Monoclinic SnTaNbS6 from first principles

This crystal was built from SnTaNbO6 (Cm; itself a constructed crystal) by replacing O by S.

The geometry is from r2SCAN (our DFT code, 500 eV cutoff) under symmetry constraints. Single-point runs followed with the hybrid HSE06 (our DFT code). Values from PBEsol (our DFT code) follow a separate relaxation.

Computing times, on virtual CPUs of a shared AMD EPYC server
Method | k-points | One run
r2SCAN (our DFT code) | 10×10×5 | 3.9 min on 2 CPUs
r2SCAN (VASP) | 10×10×5 | not given
PBEsol (our DFT code) | 10×10×5 | 2.6 min on 1 CPU
revTPSS (VASP) | 10×10×5 | not given
mTASK (VASP) | 10×10×5 | not given
HSE06 (our DFT code) | 6×6×3 | 2.2 min on 2 CPUs
One run is the wall time to compute the 9-atom cell from scratch, at fixed geometry with those k-points, plus any analysis of its bands, orbitals and charges, which differs between methods.

A machine-learned potential finds that this structure, once disturbed, distorts and gains at least 6 meV per atom. The formation energy's elemental references include the S8 molecule.

Band gap (eV): r2SCAN gives 0.31, HSE06 gives 0.65, PBEsol gives 0.06
Formation energy (eV/atom): r2SCAN gives −0.838, PBEsol gives −0.713
Volume per atom (Å³): r2SCAN gives 24.32, PBEsol gives 23.49
Harmonic-mean electron mass (m_e): r2SCAN gives 0.651
Harmonic-mean hole mass (m_e): r2SCAN gives 0.22

In r2SCAN the valence edge is mainly S p and Sn s; the conduction edge is mainly Nb d and Ta d. In VASP, r2SCAN gives a harmonic-mean electron mass of 0.307 m_e.

At 0 K, the machine-learned potential SevenNet-0 finds it unstable, with imaginary vibration at the zone centre (down to 48i cm⁻¹).

data_SnTaNbS6
_symmetry_space_group_name_H-M 'Cm'
_symmetry_Int_Tables_number 8
_cell_length_a 11.946
_cell_length_b 4.63
_cell_length_c 8.75
_cell_angle_alpha 90
_cell_angle_beta 115.22
_cell_angle_gamma 90
loop_
_atom_site_label
_atom_site_fract_x
_atom_site_fract_y
_atom_site_fract_z
S1 0.0184 0 0.7132
S2 0.3115 0 0.4743
S3 0.3422 0 0.9209
S4 0.6701 0 0.1228
S5 0.6981 0 0.5754
S6 0.9938 0 0.3381
Nb1 0.8211 0 0.389
Sn1 0.0057 0 0.0216
Ta1 0.1878 0 0.6551